Relaxed structures: Pm-3n Mo3Si(110) on Pnma NiSi(001)

1 cell of Mo3Si(110) on 2 of NiSi(001), with [001] along [100]; the film is strained by +4.6% and −3.6% in the plane and +0.6% along its normal. The learned potential PET-MAD placed the film on the substrate, for up to three pairs of terminations. DFT then relaxed up to 6 Å on each side of the interface, with the rest of the substrate held and the rest of the film rigid, and the same atoms of each slab alone.

The interface (24 Mo, 20 Ni and 28 Si atoms), relaxed in r2SCAN+rVV10:
72
Lattice="0 5.109 0 -6.657 0 0 0 0 40.32" pbc="T T F"
Si -4.159 0.936 6.887
Si -0.831 0.936 6.887
Ni -5.825 2.421 7.303
Ni -2.497 2.421 7.303
Ni -5.824 5.022 7.966
Ni -2.496 5.022 7.966
Si -4.161 3.463 8.441
Si -0.832 3.463 8.441
Si -5.825 1.612 9.458
Si -2.496 1.612 9.458
Ni -4.161 0.024 10.013
Ni -0.833 0.024 10.013
Ni -4.161 2.599 10.674
Ni -0.832 2.599 10.674
Si -5.824 4.193 11.271
Si -2.496 4.193 11.271
Si -4.161 0.914 12.185
Si -0.832 0.914 12.185
Ni -5.825 2.513 12.774
Ni -2.496 2.513 12.774
Ni -5.825 5.068 13.456
Ni -2.496 5.068 13.456
Si -4.161 3.469 14.045
Si -0.832 3.469 14.045
Si -5.819 1.639 14.966
Si -2.51 1.613 14.995
Ni -4.192 0.015 15.602
Ni -0.788 0.031 15.569
Ni -4.178 2.554 16.231
Ni -0.836 2.608 16.202
Si -2.497 4.183 16.819
Si -5.814 4.157 16.94
Si -0.74 1.052 17.764
Si -4.181 0.797 17.876
Ni -2.611 2.434 18.235
Ni -5.556 2.51 18.471
Ni -2.286 5.055 18.924
Ni -6.012 5.083 19.085
Si -0.929 3.312 19.378
Si -3.414 3.46 20.109
Mo -3.974 0.918 20.641
Mo -5.82 3.262 20.957
Mo -1.594 2.102 21.708
Mo -1.56 4.68 21.691
Mo -5.691 0.793 22.385
Mo -4.076 3.375 22.568
Si -3.244 0.807 23.343
Si -6.554 3.359 23.418
Mo -0.689 0.805 24.2
Mo -2.365 3.369 24.246
Mo -4.859 2.074 25.088
Mo -4.869 4.64 25.096
Mo -2.345 0.804 25.944
Mo -0.702 3.356 25.968
Si -6.514 0.803 26.814
Si -3.186 3.358 26.815
Mo -4.022 0.805 27.686
Mo -5.683 3.359 27.685
Mo -1.521 2.083 28.551
Mo -1.521 4.637 28.552
Mo -5.69 0.804 29.416
Mo -4.012 3.361 29.414
Si -3.201 0.806 30.279
Si -6.497 3.361 30.28
Mo -0.79 0.803 31.143
Mo -2.255 3.358 31.141
Mo -4.85 2.081 31.951
Mo -4.85 4.635 31.951
Mo -2.479 0.802 32.934
Mo -0.563 3.362 32.931
Si -6.554 0.804 33.493
Si -3.144 3.357 33.495

The strained slab of Pm-3n Mo3Si(110) alone (24 Mo and 8 Si atoms), relaxed in r2SCAN+rVV10:
32
Lattice="0 5.109 0 -6.657 0 0 0 0 25.6" pbc="T T F"
Mo -3.783 0.76 6.5
Mo -5.986 3.318 6.499
Mo -1.554 2.038 7.41
Mo -1.557 4.592 7.411
Mo -5.651 0.761 7.963
Mo -4.117 3.315 7.963
Si -3.238 0.761 9.011
Si -6.53 3.315 9.011
Mo -0.663 0.759 9.812
Mo -2.449 3.313 9.812
Mo -4.885 2.037 10.684
Mo -4.883 4.591 10.684
Mo -2.36 0.759 11.547
Mo -0.752 3.314 11.546
Si -6.547 0.757 12.4
Si -3.219 3.312 12.401
Mo -4.055 0.759 13.272
Mo -5.715 3.312 13.271
Mo -1.554 2.037 14.138
Mo -1.554 4.591 14.138
Mo -5.723 0.758 15.002
Mo -4.045 3.315 15
Si -3.234 0.76 15.866
Si -6.53 3.315 15.866
Mo -0.823 0.757 16.729
Mo -2.288 3.312 16.728
Mo -4.883 2.035 17.537
Mo -4.883 4.589 17.537
Mo -2.512 0.756 18.52
Mo -0.595 3.316 18.518
Si -6.587 0.758 19.079
Si -3.177 3.311 19.081

The interface (24 Mo, 20 Ni and 28 Si atoms), relaxed in r2SCAN+rVV10:
72
Lattice="0 5.109 0 -6.657 0 0 0 0 40.32" pbc="T T F"
Si -4.159 0.936 6.729
Si -0.831 0.936 6.729
Ni -5.825 2.421 7.146
Ni -2.497 2.421 7.146
Ni -5.824 5.022 7.808
Ni -2.496 5.022 7.808
Si -4.161 3.463 8.283
Si -0.832 3.463 8.283
Si -5.825 1.612 9.3
Si -2.496 1.612 9.3
Ni -4.161 0.024 9.855
Ni -0.833 0.024 9.855
Ni -4.161 2.599 10.516
Ni -0.832 2.599 10.516
Si -5.824 4.193 11.113
Si -2.496 4.193 11.113
Si -4.161 0.914 12.027
Si -0.832 0.914 12.027
Ni -5.825 2.513 12.616
Ni -2.496 2.513 12.616
Ni -5.825 5.068 13.298
Ni -2.496 5.068 13.298
Si -4.161 3.469 13.887
Si -0.832 3.469 13.887
Si -5.828 1.632 14.824
Si -2.495 1.629 14.821
Ni -4.169 0.03 15.419
Ni -0.845 0.035 15.406
Ni -4.152 2.603 16.068
Ni -0.827 2.582 16.087
Si -5.851 4.125 16.69
Si -2.49 4.2 16.723
Si -0.835 0.894 17.643
Si -4.186 0.995 17.61
Ni -2.354 2.526 18.211
Ni -5.925 2.475 18.383
Ni -2.575 0.035 18.84
Ni -5.811 4.995 18.755
Si -3.996 3.474 19.371
Si -1.524 3.632 20.156
Si -5.016 1.214 20.321
Mo -0.961 1.132 20.647
Mo -5.771 3.672 20.982
Mo -3.334 2.417 21.831
Mo -3.315 4.984 21.758
Mo -5.98 1.105 22.611
Mo -0.85 3.667 22.663
Si -1.721 1.105 23.486
Si -5.031 3.688 23.499
Mo -4.238 1.122 24.348
Mo -2.563 3.68 24.371
Mo -0.062 2.396 25.221
Mo -0.062 4.947 25.227
Mo -2.566 1.123 26.073
Mo -4.222 3.674 26.076
Si -5.057 1.121 26.947
Si -1.728 3.675 26.946
Mo -0.896 1.122 27.817
Mo -5.893 3.677 27.818
Mo -3.405 2.393 28.67
Mo -3.404 4.957 28.67
Mo -0.911 3.675 29.521
Mo -5.87 1.123 29.561
Si -1.758 1.123 30.38
Si -5.086 3.676 30.368
Mo -2.666 3.673 31.247
Mo -4.195 1.118 31.406
Mo -0.103 2.42 32.022
Mo -0.107 4.931 32.021
Mo -4.349 3.664 32.906
Mo -2.33 1.119 32.993
Si -1.8 3.67 33.652

The strained slab of Pm-3n Mo3Si(110) alone (24 Mo and 8 Si atoms), relaxed in r2SCAN+rVV10:
32
Lattice="0 5.109 0 -6.657 0 0 0 0 26.88" pbc="T T F"
Si -5.111 1.113 6.755
Mo -5.64 3.667 7.386
Mo -1.019 1.11 7.492
Mo -3.425 2.375 8.384
Mo -3.426 4.956 8.384
Mo -0.877 3.667 8.949
Mo -6.013 1.112 9.144
Si -1.755 1.112 10.02
Si -5.102 3.667 9.987
Mo -2.529 3.666 10.838
Mo -4.254 1.113 10.873
Mo -0.072 2.397 11.724
Mo -0.072 4.936 11.724
Mo -2.559 1.115 12.566
Mo -4.215 3.665 12.57
Si -5.05 1.113 13.44
Si -1.721 3.667 13.439
Mo -0.889 1.113 14.31
Mo -5.886 3.669 14.311
Mo -3.397 2.384 15.164
Mo -3.396 4.948 15.163
Mo -0.904 3.666 16.015
Mo -5.862 1.114 16.054
Si -1.75 1.114 16.874
Si -5.079 3.667 16.862
Mo -2.659 3.664 17.741
Mo -4.188 1.109 17.899
Mo -0.096 2.411 18.515
Mo -0.1 4.922 18.515
Mo -4.342 3.655 19.399
Mo -2.322 1.11 19.486
Si -1.793 3.661 20.145

The interface (24 Mo, 20 Ni and 28 Si atoms), relaxed in r2SCAN+rVV10:
72
Lattice="0 5.109 0 -6.657 0 0 0 0 40.32" pbc="T T F"
Si -4.159 0.936 6.887
Si -0.831 0.936 6.887
Ni -5.825 2.421 7.304
Ni -2.497 2.421 7.304
Ni -5.824 5.022 7.966
Ni -2.496 5.022 7.966
Si -4.161 3.463 8.441
Si -0.832 3.463 8.441
Si -5.825 1.612 9.459
Si -2.496 1.612 9.459
Ni -4.161 0.024 10.014
Ni -0.833 0.024 10.014
Ni -4.161 2.599 10.674
Ni -0.832 2.599 10.674
Si -5.824 4.193 11.271
Si -2.496 4.193 11.271
Si -4.161 0.914 12.186
Si -0.832 0.914 12.186
Ni -5.825 2.513 12.774
Ni -2.496 2.513 12.774
Ni -5.825 5.068 13.457
Ni -2.496 5.068 13.457
Si -4.161 3.469 14.045
Si -0.832 3.469 14.045
Si -5.839 1.624 14.98
Si -2.491 1.625 14.981
Ni -4.171 0.028 15.575
Ni -0.837 0.018 15.593
Ni -4.17 2.591 16.209
Ni -0.833 2.56 16.241
Si -2.509 4.147 16.862
Si -5.829 4.158 16.878
Si -0.848 0.806 17.837
Si -4.148 1.036 17.791
Ni -6.057 2.472 18.441
Ni -2.295 2.51 18.433
Ni -5.695 5.028 19.03
Ni -2.631 5.029 18.985
Si -4.17 3.258 19.475
Si -0.743 3.702 19.877
Si -5.899 1.627 20.801
Si -2.623 4.441 21.135
Mo -3.228 1.819 21.442
Mo -5.28 4.328 21.589
Mo -0.882 3.058 22.492
Mo -0.877 0.544 22.623
Mo -4.967 1.797 23.267
Mo -3.484 4.352 23.397
Si -2.576 1.791 24.202
Si -5.896 4.303 24.239
Mo -0.044 1.768 25.065
Mo -1.738 4.321 25.089
Mo -4.226 0.494 25.945
Mo -4.217 3.035 25.951
Mo -1.713 1.763 26.795
Mo -0.057 4.322 26.792
Si -5.876 1.765 27.665
Si -2.548 4.32 27.666
Mo -3.384 1.767 28.537
Mo -5.044 4.32 28.536
Mo -0.884 0.487 29.396
Mo -0.884 3.041 29.396
Mo -5.077 1.764 30.261
Mo -3.349 4.32 30.259
Si -2.538 1.766 31.053
Si -5.886 4.322 31.053
Mo -0.113 1.766 32.109
Mo -1.657 4.318 32.108
Mo -4.212 0.49 32.662
Mo -4.213 3.043 32.66
Mo -1.995 1.742 33.551
Mo -6.428 4.303 33.55

The strained slab of Pm-3n Mo3Si(110) alone (24 Mo and 8 Si atoms), relaxed in r2SCAN+rVV10:
32
Lattice="0 5.109 0 -6.657 0 0 0 0 25.6" pbc="T T F"
Si -5.876 1.647 6.533
Si -2.645 4.202 6.533
Mo -3.318 1.647 7.076
Mo -5.204 4.202 7.077
Mo -0.932 0.37 8.062
Mo -0.932 2.925 8.062
Mo -4.98 1.648 8.878
Mo -3.542 4.202 8.877
Si -2.586 1.648 9.743
Si -5.934 4.203 9.743
Mo -0.096 1.648 10.603
Mo -1.769 4.203 10.602
Mo -4.261 0.371 11.48
Mo -4.26 2.925 11.48
Mo -1.76 1.646 12.323
Mo -0.105 4.205 12.32
Si -5.924 1.648 13.193
Si -2.595 4.203 13.194
Mo -3.432 1.65 14.065
Mo -5.092 4.203 14.063
Mo -0.932 0.37 14.924
Mo -0.931 2.924 14.924
Mo -5.125 1.647 15.788
Mo -3.397 4.203 15.787
Si -2.586 1.649 16.581
Si -5.933 4.205 16.581
Mo -0.16 1.649 17.637
Mo -1.704 4.202 17.635
Mo -4.26 0.373 18.189
Mo -4.26 2.926 18.188
Mo -2.043 1.625 19.078
Mo -6.475 4.186 19.078
